Relaxed structures from a DFT study of interstitial Ni in GaN (P63mc)

They can include metastable forms and reference structures, such as a clean host or a free molecule. Learned potentials proposed many of the starting structures, and made any amorphous part.

A periodic cell (Ga78N78Ni), relaxed in HSE06:
157
Lattice="11.1438 -2.7574 5.1846 -1.592 -8.2721 10.3692 6.3679 -5.5148 -10.3692" pbc="T T T"
N 7.898 -6.46 -8.426
Ga 6.329 -7.371 -7.779
N 6.36 -7.354 -5.824
N 9.546 -7.362 -5.794
N 12.741 -7.358 -5.817
N 4.767 -4.598 -5.819
Ga 6.365 -9.192 -5.188
Ga 4.772 -6.434 -5.18
Ga 7.949 -6.437 -5.179
Ga 11.149 -6.45 -5.171
N 6.376 -9.185 -3.239
N 9.559 -9.193 -3.229
N 12.728 -9.193 -3.228
N 15.893 -9.196 -3.231
N 4.782 -6.427 -3.228
N 7.957 -6.435 -3.227
N 11.133 -6.437 -3.223
N 3.189 -3.674 -3.234
N 6.364 -3.676 -3.224
Ga 4.803 -10.111 -2.59
Ga 7.964 -10.102 -2.608
Ga 11.143 -10.114 -2.587
Ga 14.313 -10.117 -2.591
Ga 6.368 -7.351 -2.589
Ga 9.546 -7.356 -2.588
Ga 12.719 -7.356 -2.587
Ga 15.869 -7.36 -2.588
Ga 4.775 -4.591 -2.586
Ga 7.959 -4.596 -2.594
N 6.337 -12.872 -0.682
N 7.963 -10.08 -0.667
N 3.175 -1.848 -0.666
N 4.786 -10.11 -0.636
N 11.149 -10.109 -0.633
N 14.326 -10.11 -0.636
N 9.553 -7.352 -0.636
N 12.733 -7.352 -0.636
N 3.188 -7.349 -0.635
N 6.367 -7.347 -0.638
N 4.776 -4.59 -0.634
N 7.963 -4.597 -0.641
N 11.142 -4.597 -0.642
Ga 7.926 -11.918 -0.062
Ga 4.77 -11.951 -0.002
Ga 11.145 -11.95 -0.006
Ga 14.333 -11.948 -0.002
Ga 3.204 -9.186 0.008
Ga 6.373 -9.185 0.006
Ga 9.555 -9.191 -0.001
Ga 12.738 -9.188 0.003
Ga 4.779 -6.427 0.002
Ga 7.961 -6.434 -0.001
Ga 11.141 -6.433 0
Ga 14.323 -6.436 0.003
Ga 3.182 -3.671 -0.001
Ga 6.373 -3.676 -0.001
Ga 9.552 -3.678 -0.003
Ga 1.583 -0.919 -0.021
Ni 8.241 -13.579 1.727
N 7.698 -11.799 1.868
N 4.683 -11.937 1.951
N 11.271 -11.895 1.958
N 14.371 -11.938 1.952
N 3.178 -9.182 1.959
N 6.348 -9.154 1.956
N 9.562 -9.194 1.956
N 12.758 -9.17 1.956
N 1.585 -6.443 1.957
N 4.769 -6.427 1.954
N 7.966 -6.441 1.952
N 11.145 -6.435 1.953
N 3.161 -3.718 1.953
N 6.388 -3.706 1.952
N 9.555 -3.678 1.95
Ga 12.82 -12.87 2.604
Ga 6.231 -12.834 2.642
Ga 4.771 -10.1 2.588
Ga 7.941 -10.079 2.59
Ga 11.175 -10.065 2.605
Ga 14.34 -10.102 2.596
Ga 9.555 -7.354 2.592
Ga 3.183 -7.347 2.594
Ga 6.361 -7.336 2.592
Ga 12.743 -7.338 2.594
Ga 1.572 -4.613 2.594
Ga 4.778 -4.595 2.588
Ga 7.973 -4.61 2.592
Ga 11.144 -4.597 2.586
Ga 3.151 -1.926 2.643
Ga 6.405 -1.879 2.6
Ga 9.85 -12.8 2.772
N 14.32 -15.628 4.544
N 4.777 -10.11 4.545
N 7.964 -10.109 4.546
N 6.369 -7.35 4.545
N 9.551 -7.357 4.546
N 3.185 -7.349 4.546
N 12.735 -7.349 4.547
N 1.589 -4.595 4.547
N 4.777 -4.592 4.542
N 7.959 -4.601 4.546
N 11.134 -4.601 4.537
N 6.349 -12.865 4.574
N 12.756 -12.865 4.558
N 1.597 -10.112 4.554
N 11.155 -10.103 4.557
N 9.616 -12.847 4.65
Ga 12.737 -14.707 5.192
Ga 4.757 -11.942 5.201
Ga 7.958 -11.945 5.178
Ga 3.187 -9.188 5.182
Ga 6.369 -9.189 5.18
Ga 9.553 -9.192 5.188
Ga 12.746 -9.18 5.19
Ga 1.591 -6.433 5.184
Ga 4.78 -6.431 5.179
Ga 7.96 -6.437 5.185
Ga 11.141 -6.434 5.183
Ga 3.185 -3.69 5.197
Ga 6.37 -3.684 5.188
Ga 9.548 -3.678 5.183
Ga 11.204 -11.918 5.255
N 12.704 -14.701 7.143
N 7.958 -11.951 7.134
N 3.188 -9.19 7.132
N 6.37 -9.191 7.132
N 9.548 -9.199 7.141
N 1.59 -6.431 7.132
N 4.783 -6.43 7.128
N 7.954 -6.438 7.138
N 11.128 -6.449 7.137
N 11.155 -11.942 7.182
Ga 9.549 -12.869 7.775
Ga 12.744 -12.87 7.793
Ga 1.591 -10.108 7.759
Ga 4.781 -10.109 7.767
Ga 7.956 -10.115 7.774
Ga 11.14 -10.104 7.793
Ga -0.007 -7.358 7.751
Ga 6.365 -7.356 7.776
Ga 9.54 -7.362 7.775
Ga 3.19 -7.347 7.756
N 4.795 -10.116 9.713
N 7.961 -10.112 9.727
N 11.142 -10.107 9.739
N 6.373 -7.353 9.732
N 9.551 -7.353 9.726
N 3.197 -7.337 9.697
Ga 3.195 -9.207 10.323
Ga 11.142 -11.951 10.36
Ga 6.372 -9.191 10.367
Ga 9.547 -9.189 10.365
N 11.141 -11.954 12.308
N 3.22 -9.379 12.288
N 6.382 -9.19 12.326
N 9.549 -9.186 12.313
Ga 7.971 -10.116 12.961

A periodic cell (Ga78N78Ni, charge +1, net moment 1 μB), relaxed in HSE06:
157
Lattice="11.1438 -2.7574 5.1846 -1.592 -8.2721 10.3692 6.3679 -5.5148 -10.3692" pbc="T T T"
N 7.931 -6.469 -8.415
Ga 6.337 -7.379 -7.772
N 6.367 -7.352 -5.826
N 9.552 -7.365 -5.785
N 12.736 -7.355 -5.823
N 4.775 -4.597 -5.824
Ga 6.363 -9.193 -5.188
Ga 4.772 -6.434 -5.182
Ga 7.95 -6.443 -5.167
Ga 11.152 -6.442 -5.166
N 6.365 -9.185 -3.238
N 9.56 -9.191 -3.225
N 12.734 -9.192 -3.23
N 15.916 -9.192 -3.234
N 4.777 -6.433 -3.231
N 7.959 -6.436 -3.225
N 11.141 -6.434 -3.224
N 3.185 -3.684 -3.239
N 6.364 -3.68 -3.22
Ga 4.782 -10.108 -2.594
Ga 7.959 -10.092 -2.617
Ga 11.148 -10.113 -2.588
Ga 14.322 -10.114 -2.592
Ga 6.365 -7.35 -2.59
Ga 9.552 -7.352 -2.589
Ga 12.73 -7.356 -2.589
Ga 15.89 -7.356 -2.59
Ga 4.772 -4.599 -2.589
Ga 7.96 -4.598 -2.589
N 6.359 -12.863 -0.652
N 7.961 -10.057 -0.666
N 3.184 -1.862 -0.667
N 4.778 -10.108 -0.637
N 11.146 -10.11 -0.634
N 14.329 -10.111 -0.639
N 3.184 -7.353 -0.638
N 12.735 -7.355 -0.64
N 6.366 -7.345 -0.639
N 9.555 -7.345 -0.639
N 4.777 -4.598 -0.636
N 7.964 -4.599 -0.639
N 11.145 -4.594 -0.636
Ga 7.96 -11.866 -0.104
Ga 1.55 -0.958 -0.08
Ga 4.769 -11.945 -0.006
Ga 11.153 -11.946 -0.003
Ga 14.331 -11.948 -0.001
Ga 3.186 -9.189 0.002
Ga 6.358 -9.173 -0.001
Ga 9.565 -9.174 -0.001
Ga 12.74 -9.19 0
Ga 4.774 -6.435 0
Ga 7.962 -6.434 -0.001
Ga 11.147 -6.432 -0.004
Ga 14.323 -6.438 -0.004
Ga 3.182 -3.691 -0.008
Ga 6.374 -3.691 -0.003
Ni 7.96 -13.722 1.444
N 7.96 -11.867 1.941
N 11.147 -6.436 1.949
N 9.547 -3.675 1.949
N 9.58 -14.741 1.957
N 4.736 -11.929 1.953
N 11.184 -11.929 1.956
N 14.339 -11.946 1.953
N 3.176 -9.187 1.955
N 6.36 -9.182 1.953
N 9.562 -9.181 1.952
N 12.744 -9.186 1.953
N 1.586 -6.444 1.954
N 4.774 -6.443 1.953
N 7.961 -6.436 1.953
N 3.181 -3.721 1.951
N 6.37 -3.689 1.951
Ga 12.766 -12.869 2.598
Ga 4.764 -10.087 2.597
Ga 7.961 -10.056 2.6
Ga 11.158 -10.087 2.597
Ga 14.332 -10.108 2.593
Ga 3.18 -7.352 2.594
Ga 12.738 -7.35 2.589
Ga 6.368 -7.346 2.592
Ga 9.556 -7.344 2.592
Ga 1.577 -4.619 2.595
Ga 4.787 -4.618 2.594
Ga 7.964 -4.602 2.591
Ga 11.134 -4.601 2.569
Ga 6.397 -1.865 2.599
Ga 6.24 -12.812 2.696
Ga 9.679 -12.811 2.699
Ga 3.182 -1.967 2.679
N 14.326 -15.626 4.547
N 4.777 -10.11 4.549
N 7.96 -10.107 4.548
N 11.144 -10.111 4.549
N 3.184 -7.351 4.548
N 6.369 -7.353 4.544
N 9.548 -7.357 4.545
N 12.732 -7.357 4.545
N 1.591 -4.595 4.549
N 4.777 -4.598 4.545
N 7.955 -4.598 4.545
N 11.115 -4.614 4.525
N 6.357 -12.862 4.592
N 9.564 -12.861 4.594
N 12.738 -12.868 4.55
N 1.594 -10.112 4.551
Ga 12.735 -14.706 5.187
Ga 4.751 -11.938 5.211
Ga 7.959 -11.934 5.202
Ga 11.168 -11.935 5.217
Ga 3.183 -9.189 5.182
Ga 6.368 -9.186 5.186
Ga 9.554 -9.191 5.19
Ga 12.737 -9.193 5.185
Ga 1.592 -6.436 5.184
Ga 4.78 -6.437 5.183
Ga 7.959 -6.436 5.184
Ga 11.137 -6.448 5.181
Ga 3.187 -3.7 5.205
Ga 6.367 -3.682 5.188
Ga 9.539 -3.677 5.181
N 12.723 -14.705 7.138
N 7.958 -11.948 7.145
N 3.189 -9.193 7.138
N 6.373 -9.19 7.136
N 9.551 -9.196 7.14
N 1.593 -6.428 7.142
N 4.781 -6.432 7.135
N 7.959 -6.435 7.138
N 11.139 -6.446 7.136
N 11.145 -11.949 7.156
Ga 1.593 -10.12 7.748
Ga 9.551 -12.868 7.782
Ga 12.735 -12.869 7.785
Ga 4.788 -10.113 7.762
Ga 7.961 -10.11 7.78
Ga 11.14 -10.111 7.785
Ga -0.005 -7.352 7.754
Ga 3.191 -7.351 7.756
Ga 6.37 -7.353 7.777
Ga 9.544 -7.36 7.776
N 4.806 -10.127 9.715
N 7.964 -10.11 9.731
N 11.145 -10.109 9.736
N 6.371 -7.354 9.733
N 9.552 -7.353 9.728
N 3.194 -7.348 9.719
Ga 3.225 -9.231 10.291
Ga 7.96 -11.948 10.365
Ga 11.143 -11.949 10.364
Ga 6.381 -9.19 10.369
Ga 9.552 -9.189 10.367
N 11.141 -11.951 12.321
N 6.37 -9.191 12.325
N 9.549 -9.188 12.32
Ga 7.965 -10.113 12.96

A periodic cell (Ga78N78Ni, charge +2, net moment 2 μB), relaxed in HSE06:
157
Lattice="11.1438 -2.7574 5.1846 -1.592 -8.2721 10.3692 6.3679 -5.5148 -10.3692" pbc="T T T"
N 7.993 -6.415 -8.454
Ga 6.349 -7.361 -7.783
N 9.555 -7.354 -5.803
N 6.373 -7.344 -5.842
N 12.729 -7.35 -5.836
N 4.77 -4.596 -5.822
Ga 6.359 -9.184 -5.197
Ga 4.772 -6.432 -5.187
Ga 7.955 -6.439 -5.173
Ga 11.151 -6.434 -5.167
N 6.356 -9.175 -3.246
N 9.566 -9.184 -3.236
N 12.736 -9.19 -3.232
N 15.922 -9.188 -3.239
N 4.772 -6.428 -3.235
N 7.961 -6.438 -3.232
N 11.148 -6.43 -3.226
N 3.182 -3.667 -3.215
N 6.37 -3.692 -3.236
Ga 4.778 -10.105 -2.594
Ga 7.957 -10.064 -2.648
Ga 11.149 -10.11 -2.591
Ga 14.323 -10.114 -2.593
Ga 12.736 -7.354 -2.588
Ga 15.895 -7.352 -2.587
Ga 6.361 -7.34 -2.596
Ga 9.557 -7.346 -2.596
Ga 4.773 -4.595 -2.592
Ga 7.967 -4.603 -2.597
N 7.958 -9.981 -0.689
N 6.397 -12.886 -0.591
N 4.782 -10.113 -0.636
N 11.142 -10.117 -0.636
N 14.33 -10.112 -0.642
N 3.184 -7.352 -0.638
N 12.741 -7.356 -0.637
N 6.358 -7.325 -0.643
N 9.563 -7.336 -0.647
N 4.77 -4.579 -0.636
N 7.976 -4.61 -0.646
N 11.154 -4.592 -0.63
N 3.183 -1.797 -0.59
Ga 7.959 -11.73 -0.123
Ga 1.398 -1.029 -0.124
Ga 4.762 -11.94 0.018
Ga 11.158 -11.943 0.017
Ga 14.331 -11.946 -0.001
Ga 3.183 -9.187 0.005
Ga 12.743 -9.192 0
Ga 6.335 -9.141 0
Ga 9.586 -9.148 -0.004
Ga 4.765 -6.424 0.001
Ga 7.967 -6.438 -0.003
Ga 11.154 -6.432 -0.01
Ga 14.325 -6.434 0.007
Ga 3.179 -3.685 0.018
Ga 6.392 -3.725 -0.004
Ni 7.959 -13.789 0.873
N 9.518 -14.686 1.917
N 7.96 -11.993 1.916
N 6.368 -9.202 1.95
N 9.55 -9.206 1.945
N 11.137 -6.454 1.942
N 7.955 -6.438 1.95
N 6.355 -3.673 1.945
N 9.531 -3.672 1.94
N 4.752 -11.937 1.964
N 11.166 -11.938 1.963
N 14.333 -11.948 1.953
N 3.18 -9.188 1.959
N 12.741 -9.187 1.954
N 1.592 -6.437 1.958
N 4.774 -6.442 1.954
N 3.18 -3.701 1.965
Ga 11.103 -4.619 2.533
Ga 12.757 -12.865 2.601
Ga 4.763 -10.095 2.603
Ga 7.96 -10.098 2.588
Ga 11.157 -10.095 2.599
Ga 14.33 -10.108 2.592
Ga 3.181 -7.353 2.601
Ga 6.366 -7.353 2.593
Ga 9.542 -7.361 2.588
Ga 12.735 -7.353 2.592
Ga 1.58 -4.613 2.602
Ga 4.78 -4.616 2.599
Ga 7.95 -4.601 2.587
Ga 6.383 -1.848 2.591
Ga 6.294 -12.827 2.657
Ga 9.627 -12.825 2.66
Ga 3.184 -1.922 2.657
N 14.331 -15.628 4.547
N 12.74 -12.867 4.55
N 7.96 -10.13 4.529
N 11.148 -10.11 4.549
N 6.362 -7.358 4.544
N 9.53 -7.378 4.54
N 12.734 -7.344 4.55
N 11.028 -4.662 4.494
N 4.77 -4.603 4.548
N 7.929 -4.602 4.538
N 6.366 -12.869 4.566
N 9.561 -12.864 4.571
N 1.596 -10.11 4.561
N 4.776 -10.112 4.556
N 3.183 -7.354 4.56
N 1.589 -4.594 4.555
Ga 12.732 -14.701 5.186
Ga 4.761 -11.951 5.191
Ga 7.961 -11.949 5.202
Ga 11.162 -11.94 5.207
Ga 3.185 -9.191 5.19
Ga 6.375 -9.193 5.173
Ga 9.549 -9.208 5.185
Ga 12.739 -9.193 5.189
Ga 11.112 -6.488 5.183
Ga 1.596 -6.433 5.19
Ga 4.776 -6.44 5.19
Ga 7.949 -6.441 5.182
Ga 3.187 -3.688 5.191
Ga 6.351 -3.678 5.186
Ga 9.489 -3.676 5.182
N 12.728 -14.704 7.136
N 7.964 -11.95 7.145
N 6.39 -9.189 7.124
N 9.56 -9.192 7.136
N 7.96 -6.434 7.136
N 11.146 -6.431 7.133
N 11.149 -11.947 7.152
N 3.194 -9.196 7.165
N 1.592 -6.422 7.165
N 4.772 -6.439 7.153
Ga 4.818 -10.13 7.721
Ga 9.559 -12.866 7.784
Ga 12.736 -12.868 7.787
Ga 1.592 -10.106 7.77
Ga 7.976 -10.11 7.776
Ga 11.147 -10.111 7.786
Ga 0.001 -7.353 7.77
Ga 3.184 -7.352 7.77
Ga 6.373 -7.355 7.774
Ga 9.545 -7.357 7.776
N 4.891 -10.171 9.68
N 7.992 -10.11 9.729
N 11.156 -10.109 9.745
N 6.363 -7.357 9.732
N 9.551 -7.354 9.728
N 3.152 -7.37 9.777
Ga 3.375 -9.299 10.246
Ga 7.964 -11.949 10.357
Ga 11.149 -11.947 10.373
Ga 6.429 -9.187 10.369
Ga 9.571 -9.188 10.374
N 11.133 -11.954 12.349
N 6.363 -9.188 12.32
N 9.557 -9.193 12.339
Ga 7.96 -10.113 12.961

A periodic cell (Ga78N78Ni, charge +1, net moment 1 μB), relaxed in HSE06:
157
Lattice="11.1438 -2.7574 5.1846 -1.592 -8.2721 10.3692 6.3679 -5.5148 -10.3692" pbc="T T T"
N 7.906 -6.483 -8.423
Ga 6.326 -7.386 -7.776
N 6.363 -7.356 -5.829
N 9.551 -7.363 -5.791
N 12.735 -7.352 -5.829
N 4.776 -4.598 -5.828
Ga 6.363 -9.195 -5.191
Ga 4.771 -6.435 -5.186
Ga 7.947 -6.445 -5.174
Ga 11.152 -6.438 -5.174
N 6.366 -9.187 -3.241
N 9.559 -9.191 -3.231
N 12.733 -9.19 -3.237
N 15.909 -9.194 -3.239
N 4.778 -6.433 -3.235
N 7.958 -6.437 -3.231
N 11.143 -6.433 -3.231
N 3.186 -3.683 -3.243
N 6.365 -3.68 -3.226
Ga 4.783 -10.11 -2.596
Ga 7.96 -10.093 -2.621
Ga 11.149 -10.111 -2.595
Ga 14.318 -10.115 -2.598
Ga 6.365 -7.351 -2.595
Ga 9.552 -7.351 -2.596
Ga 12.732 -7.355 -2.596
Ga 15.895 -7.358 -2.595
Ga 4.773 -4.599 -2.594
Ga 7.96 -4.599 -2.595
N 7.964 -10.059 -0.669
N 3.186 -1.86 -0.669
N 6.373 -12.87 -0.637
N 4.781 -10.112 -0.64
N 11.149 -10.106 -0.642
N 14.329 -10.111 -0.645
N 3.185 -7.354 -0.643
N 12.737 -7.354 -0.646
N 6.367 -7.347 -0.643
N 9.556 -7.344 -0.646
N 4.777 -4.598 -0.641
N 7.962 -4.598 -0.645
N 11.145 -4.593 -0.64
Ga 7.984 -11.864 -0.099
Ga 1.526 -0.982 -0.103
Ga 4.774 -11.948 -0.004
Ga 11.161 -11.942 -0.011
Ga 14.334 -11.948 -0.006
Ga 3.188 -9.19 -0.003
Ga 6.361 -9.176 -0.005
Ga 9.568 -9.172 -0.008
Ga 12.742 -9.189 -0.006
Ga 4.775 -6.436 -0.006
Ga 7.962 -6.433 -0.007
Ga 11.148 -6.433 -0.012
Ga 14.325 -6.438 -0.009
Ga 3.184 -3.691 -0.012
Ga 6.373 -3.689 -0.008
Ni 7.917 -13.767 1.367
N 7.977 -11.885 1.949
N 11.182 -11.928 1.947
N 14.34 -11.947 1.949
N 6.367 -9.188 1.948
N 9.564 -9.179 1.945
N 12.746 -9.185 1.948
N 1.588 -6.444 1.949
N 4.776 -6.443 1.948
N 7.96 -6.433 1.946
N 11.146 -6.438 1.94
N 3.181 -3.718 1.946
N 6.364 -3.677 1.946
N 9.544 -3.673 1.942
N 9.568 -14.714 1.957
N 4.744 -11.932 1.953
N 3.179 -9.188 1.95
Ga 12.763 -12.866 2.592
Ga 4.768 -10.09 2.592
Ga 7.97 -10.063 2.594
Ga 11.159 -10.087 2.59
Ga 14.333 -10.109 2.588
Ga 3.182 -7.353 2.588
Ga 12.738 -7.35 2.584
Ga 6.37 -7.349 2.586
Ga 9.555 -7.344 2.585
Ga 1.576 -4.618 2.59
Ga 4.786 -4.616 2.587
Ga 7.959 -4.598 2.584
Ga 11.128 -4.604 2.555
Ga 6.391 -1.851 2.593
Ga 6.262 -12.808 2.688
Ga 9.659 -12.805 2.675
Ga 3.181 -1.961 2.674
N 14.33 -15.627 4.543
N 12.74 -12.868 4.545
N 1.594 -10.112 4.546
N 4.778 -10.111 4.544
N 7.961 -10.11 4.542
N 11.145 -10.111 4.543
N 3.185 -7.351 4.543
N 6.369 -7.355 4.537
N 9.544 -7.361 4.538
N 12.733 -7.356 4.54
N 1.591 -4.596 4.543
N 4.776 -4.596 4.538
N 7.95 -4.598 4.537
N 11.097 -4.625 4.511
N 6.36 -12.864 4.585
N 9.563 -12.86 4.581
Ga 12.737 -14.705 5.181
Ga 4.754 -11.94 5.203
Ga 7.962 -11.937 5.197
Ga 11.166 -11.937 5.207
Ga 3.185 -9.189 5.175
Ga 6.37 -9.188 5.179
Ga 9.553 -9.194 5.184
Ga 12.738 -9.194 5.18
Ga 11.132 -6.457 5.177
Ga 1.592 -6.436 5.178
Ga 4.782 -6.436 5.174
Ga 7.957 -6.436 5.178
Ga 3.186 -3.699 5.199
Ga 6.364 -3.679 5.181
Ga 9.531 -3.678 5.177
N 12.727 -14.705 7.133
N 7.959 -11.95 7.141
N 11.146 -11.95 7.148
N 3.19 -9.193 7.131
N 6.374 -9.191 7.13
N 9.551 -9.199 7.135
N 11.134 -6.453 7.13
N 1.594 -6.429 7.137
N 4.786 -6.43 7.125
N 7.959 -6.436 7.131
Ga 1.596 -10.12 7.743
Ga 3.197 -7.348 7.743
Ga 9.552 -12.867 7.777
Ga 12.737 -12.869 7.778
Ga 4.789 -10.113 7.755
Ga 7.961 -10.111 7.775
Ga 11.142 -10.113 7.779
Ga 0.001 -7.353 7.758
Ga 6.371 -7.354 7.769
Ga 9.542 -7.365 7.772
N 4.806 -10.124 9.71
N 7.966 -10.11 9.727
N 11.146 -10.11 9.731
N 6.375 -7.353 9.725
N 9.552 -7.356 9.724
N 3.208 -7.341 9.699
Ga 3.233 -9.217 10.283
Ga 7.959 -11.948 10.358
Ga 11.144 -11.949 10.361
Ga 6.384 -9.188 10.364
Ga 9.554 -9.192 10.365
N 11.141 -11.951 12.321
N 6.371 -9.189 12.319
N 9.554 -9.191 12.321
Ga 7.965 -10.112 12.956

A periodic cell (Ga78N78Ni, charge +1, net moment 1 μB), relaxed in HSE06:
157
Lattice="11.1438 -2.7574 5.1846 -1.592 -8.2721 10.3692 6.3679 -5.5148 -10.3692" pbc="T T T"
N 7.933 -6.467 -8.413
Ga 6.339 -7.377 -7.771
N 6.369 -7.351 -5.824
N 9.554 -7.363 -5.784
N 12.738 -7.353 -5.821
N 4.777 -4.596 -5.822
Ga 6.365 -9.191 -5.186
Ga 4.774 -6.433 -5.18
Ga 7.952 -6.442 -5.166
Ga 11.154 -6.44 -5.165
N 6.367 -9.183 -3.236
N 9.562 -9.189 -3.223
N 12.736 -9.19 -3.228
N 15.918 -9.191 -3.232
N 4.779 -6.431 -3.229
N 7.961 -6.434 -3.223
N 11.144 -6.432 -3.223
N 3.188 -3.682 -3.237
N 6.366 -3.678 -3.218
Ga 4.784 -10.106 -2.592
Ga 7.961 -10.09 -2.616
Ga 11.15 -10.111 -2.586
Ga 14.324 -10.112 -2.591
Ga 12.732 -7.354 -2.588
Ga 15.892 -7.355 -2.588
Ga 6.367 -7.348 -2.588
Ga 9.554 -7.35 -2.587
Ga 4.774 -4.597 -2.587
Ga 7.962 -4.596 -2.587
N 6.362 -12.861 -0.65
N 7.963 -10.055 -0.664
N 3.186 -1.861 -0.665
N 4.78 -10.107 -0.636
N 11.148 -10.108 -0.632
N 14.331 -10.109 -0.638
N 3.186 -7.352 -0.636
N 12.737 -7.353 -0.638
N 6.368 -7.343 -0.637
N 9.558 -7.343 -0.637
N 4.779 -4.597 -0.635
N 7.966 -4.597 -0.637
N 11.147 -4.592 -0.635
Ga 7.963 -11.864 -0.102
Ga 1.552 -0.957 -0.079
Ga 4.771 -11.943 -0.004
Ga 11.155 -11.944 -0.002
Ga 14.333 -11.946 0
Ga 3.189 -9.187 0.003
Ga 6.36 -9.172 0.001
Ga 9.567 -9.172 0
Ga 12.742 -9.189 0.002
Ga 4.776 -6.433 0.001
Ga 7.964 -6.432 0.001
Ga 11.149 -6.43 -0.002
Ga 14.325 -6.436 -0.002
Ga 3.184 -3.689 -0.006
Ga 6.376 -3.689 -0.001
Ni 7.961 -13.721 1.444
N 7.962 -11.865 1.943
N 9.581 -14.739 1.959
N 4.738 -11.927 1.955
N 11.186 -11.927 1.957
N 14.341 -11.944 1.955
N 3.178 -9.185 1.957
N 6.362 -9.18 1.954
N 9.564 -9.179 1.954
N 12.746 -9.184 1.955
N 1.589 -6.442 1.956
N 4.776 -6.441 1.954
N 7.963 -6.434 1.955
N 11.149 -6.434 1.95
N 3.184 -3.72 1.952
N 6.372 -3.687 1.953
N 9.549 -3.673 1.951
Ga 12.768 -12.867 2.599
Ga 4.766 -10.085 2.599
Ga 7.964 -10.054 2.602
Ga 11.16 -10.085 2.599
Ga 14.334 -10.107 2.594
Ga 3.182 -7.351 2.596
Ga 6.37 -7.344 2.594
Ga 9.558 -7.342 2.593
Ga 12.74 -7.349 2.591
Ga 1.579 -4.617 2.597
Ga 4.789 -4.616 2.595
Ga 7.966 -4.6 2.593
Ga 11.136 -4.599 2.57
Ga 6.399 -1.863 2.601
Ga 6.243 -12.809 2.698
Ga 9.681 -12.809 2.7
Ga 3.185 -1.966 2.681
N 14.328 -15.624 4.548
N 7.963 -10.105 4.549
N 6.371 -7.351 4.546
N 9.55 -7.356 4.547
N 12.735 -7.355 4.546
N 4.779 -4.596 4.547
N 7.957 -4.596 4.546
N 11.117 -4.612 4.527
N 6.359 -12.86 4.593
N 9.566 -12.859 4.596
N 12.74 -12.866 4.552
N 1.596 -10.11 4.553
N 4.779 -10.108 4.551
N 11.146 -10.109 4.551
N 3.186 -7.349 4.55
N 1.594 -4.594 4.55
Ga 12.737 -14.704 5.189
Ga 4.753 -11.936 5.213
Ga 7.962 -11.932 5.203
Ga 11.17 -11.934 5.219
Ga 3.185 -9.187 5.184
Ga 6.37 -9.184 5.188
Ga 9.556 -9.189 5.191
Ga 12.739 -9.191 5.187
Ga 1.594 -6.434 5.186
Ga 4.782 -6.435 5.184
Ga 7.961 -6.434 5.186
Ga 11.139 -6.446 5.183
Ga 3.189 -3.698 5.207
Ga 6.369 -3.68 5.19
Ga 9.541 -3.675 5.183
N 12.725 -14.703 7.14
N 7.96 -11.947 7.147
N 3.191 -9.191 7.139
N 6.375 -9.188 7.138
N 9.553 -9.194 7.142
N 1.595 -6.426 7.144
N 4.783 -6.431 7.137
N 7.961 -6.433 7.139
N 11.141 -6.444 7.137
N 11.147 -11.947 7.157
Ga 1.595 -10.118 7.749
Ga 9.553 -12.866 7.784
Ga 12.738 -12.867 7.786
Ga 4.79 -10.111 7.764
Ga 7.963 -10.108 7.782
Ga 11.143 -10.11 7.787
Ga -0.003 -7.35 7.756
Ga 6.372 -7.352 7.778
Ga 9.546 -7.359 7.777
Ga 3.193 -7.349 7.757
N 4.808 -10.125 9.717
N 7.966 -10.108 9.733
N 11.147 -10.107 9.738
N 6.373 -7.352 9.734
N 9.554 -7.351 9.729
N 3.196 -7.346 9.72
Ga 3.227 -9.229 10.293
Ga 7.962 -11.946 10.367
Ga 11.145 -11.947 10.366
Ga 6.383 -9.188 10.371
Ga 9.554 -9.187 10.368
N 11.144 -11.949 12.322
N 6.372 -9.189 12.326
N 9.551 -9.186 12.322
Ga 7.967 -10.111 12.962
